Relaxed structures: P21/m HfS3(001) on Pnma LaYO3(001)

3 cells of HfS3(001) on 1 of LaYO3(001), with [1-10] along [100]; the film is strained by −2.5% and −3.6% in the plane and +2.2% along its normal. The learned potential PET-MAD placed the film on the substrate, for up to three pairs of terminations. DFT then relaxed up to 6 Å on each side of the interface, with the rest of the substrate held and the rest of the film rigid, and the same atoms of each slab alone.

The interface (18 Hf, 14 La, 42 O, 54 S and 14 Y atoms), relaxed in r2SCAN+rVV10:
142
Lattice="6.0746 0 0 0 8.4871 0 0 0 60.48" pbc="T T F"
O 2.26 0.183 7.371
O 2.263 4.059 7.375
O 0.551 6.366 7.783
La 2.94 6.367 7.898
La 3.257 2.121 8.078
Y 0.226 4.265 8.233
Y 0.224 8.466 8.234
O 5.654 2.121 8.375
O 4.309 4.893 9.271
O 4.305 7.842 9.264
O 1.014 4.527 10.191
O 1.011 8.207 10.191
O 2.721 2.122 10.317
Y 3.072 4.263 11.048
La 5.748 6.364 10.952
Y 3.071 8.466 11.049
La 0.363 2.122 11.227
O 3.391 6.366 11.833
O 4.896 0.587 12.206
O 4.896 3.657 12.206
O 1.859 0.587 12.888
O 1.859 3.657 12.888
O 0.364 6.365 13.25
La 3.339 2.122 13.921
Y 0 0 14.014
Y 0 4.244 14.014
La 2.735 6.365 14.107
O 5.711 2.122 14.778
O 4.215 4.83 15.14
O 4.215 7.901 15.14
O 1.178 4.83 15.821
O 1.178 7.901 15.821
O 2.674 2.122 16.184
Y 3.037 0 16.948
Y 3.037 4.244 16.948
La 5.772 6.365 16.855
La 0.302 2.122 17.041
O 3.401 6.365 17.711
O 4.896 0.587 18.074
O 4.896 3.657 18.074
O 1.859 0.587 18.755
O 1.859 3.657 18.755
O 0.364 6.365 19.118
La 3.339 2.122 19.788
Y 0 0 19.881
Y 0 4.244 19.881
La 2.735 6.365 19.975
O 5.711 2.122 20.645
O 4.215 4.83 21.008
O 4.215 7.901 21.008
O 1.209 4.862 21.663
O 1.215 7.866 21.659
O 2.688 2.127 22.076
La 5.752 6.369 22.691
Y 3.02 0.023 22.815
Y 3.019 4.232 22.817
La 0.326 2.134 22.93
O 3.366 6.371 23.55
O 5.053 0.335 23.711
O 5.047 3.923 23.723
O 1.779 0.625 24.625
O 1.772 3.636 24.625
O 0.373 6.375 25.317
Y 5.879 0.032 25.649
Y 5.872 4.232 25.665
La 2.799 6.378 25.747
La 3.15 2.141 25.938
O 5.549 2.133 26.121
O 3.832 4.464 26.489
O 3.851 8.275 26.481
S 0.375 4.464 28.924
S 0.009 0.434 28.955
S 4.405 1.64 29.039
S 2.068 3.244 29.001
S 2.394 7.292 29.012
S 4.1 6.096 29.058
Hf 0.192 2.448 30.57
Hf 2.231 5.279 30.583
Hf 4.244 8.109 30.599
S 2.217 1.034 31.52
S 4.252 3.865 31.519
S 0.201 6.694 31.52
S 5.269 1.042 32.479
S 1.207 3.863 32.466
S 3.23 6.69 32.484
Hf 3.235 2.449 33.414
Hf 5.26 5.278 33.414
Hf 1.21 8.107 33.414
S 3.06 0.432 35.005
S 1.379 1.651 34.995
S 5.085 3.261 35.005
S 3.404 4.48 34.995
S 1.035 6.09 35.005
S 5.429 7.309 34.995
S 5.158 1.081 38.116
S 3.477 2.297 38.122
S 1.108 3.911 38.116
S 5.502 5.126 38.122
S 3.133 6.74 38.116
S 1.452 7.955 38.122
Hf 3.308 0.273 39.707
Hf 5.332 3.102 39.707
Hf 1.283 5.931 39.707
S 1.286 1.688 40.639
S 3.311 4.517 40.639
S 5.336 7.346 40.639
S 4.321 1.687 41.595
S 0.272 4.516 41.595
S 2.296 7.346 41.595
Hf 0.273 0.274 42.53
Hf 2.298 3.103 42.53
Hf 4.323 5.932 42.53
S 2.123 1.086 44.122
S 0.442 2.305 44.111
S 4.148 3.915 44.122
S 2.467 5.134 44.111
S 0.098 6.744 44.122
S 4.492 7.963 44.111
S 0.515 0.122 47.238
S 4.221 1.736 47.232
S 2.54 2.951 47.238
S 0.172 4.565 47.232
S 4.565 5.78 47.238
S 2.196 7.394 47.232
Hf 2.371 0.927 48.823
Hf 4.396 3.756 48.823
Hf 0.346 6.585 48.823
S 0.347 2.34 49.748
S 2.372 5.169 49.748
S 4.397 7.998 49.748
S 3.384 2.34 50.703
S 5.409 5.169 50.703
S 1.36 7.998 50.703
Hf 5.409 0.927 51.632
Hf 1.359 3.756 51.632
Hf 3.384 6.585 51.632
S 3.549 0.124 53.209
S 1.183 1.74 53.224
S 5.574 2.953 53.209
S 3.208 4.569 53.224
S 1.524 5.782 53.209
S 5.233 7.399 53.224

The strained slab of P21/m HfS3(001) alone (18 Hf and 54 S atoms), relaxed in r2SCAN+rVV10:
72
Lattice="6.0746 0 0 0 8.4871 0 0 0 38.4" pbc="T T F"
S 0.044 0.454 7.077
S 4.431 1.671 7.085
S 2.07 3.283 7.078
S 0.381 4.5 7.085
S 4.094 6.112 7.078
S 2.406 7.33 7.085
Hf 0.216 2.475 8.665
Hf 2.241 5.304 8.665
Hf 4.266 8.133 8.665
S 2.241 1.06 9.604
S 4.266 3.889 9.604
S 0.216 6.719 9.604
S 5.278 1.06 10.559
S 1.229 3.889 10.559
S 3.254 6.719 10.559
Hf 3.253 2.474 11.496
Hf 5.278 5.303 11.496
Hf 1.228 8.132 11.496
S 3.078 0.457 13.088
S 1.397 1.675 13.077
S 5.103 3.286 13.088
S 3.422 4.504 13.077
S 1.053 6.115 13.088
S 5.447 7.333 13.077
S 5.176 1.106 16.198
S 3.495 2.321 16.204
S 1.126 3.935 16.198
S 5.519 5.151 16.204
S 3.151 6.764 16.198
S 1.47 7.98 16.204
Hf 3.325 0.297 17.789
Hf 5.35 3.126 17.789
Hf 1.3 5.955 17.789
S 1.304 1.713 18.722
S 3.329 4.542 18.722
S 5.354 7.371 18.722
S 4.339 1.712 19.678
S 0.29 4.541 19.678
S 2.314 7.37 19.678
Hf 0.291 0.299 20.613
Hf 2.316 3.128 20.613
Hf 4.341 5.957 20.613
S 2.141 1.111 22.204
S 0.46 2.33 22.194
S 4.166 3.94 22.204
S 2.485 5.159 22.194
S 0.116 6.769 22.204
S 4.51 7.988 22.194
S 0.533 0.147 25.321
S 4.239 1.761 25.315
S 2.558 2.976 25.321
S 0.189 4.59 25.315
S 4.583 5.805 25.321
S 2.214 7.419 25.315
Hf 2.389 0.952 26.906
Hf 4.414 3.78 26.906
Hf 0.364 6.61 26.906
S 0.365 2.365 27.831
S 2.39 5.194 27.831
S 4.415 8.023 27.831
S 3.402 2.365 28.785
S 5.427 5.194 28.785
S 1.377 8.023 28.785
Hf 5.427 0.952 29.714
Hf 1.377 3.781 29.714
Hf 3.402 6.61 29.714
S 3.567 0.149 31.292
S 1.201 1.765 31.307
S 5.592 2.978 31.292
S 3.226 4.594 31.307
S 1.542 5.807 31.292
S 5.251 7.423 31.307
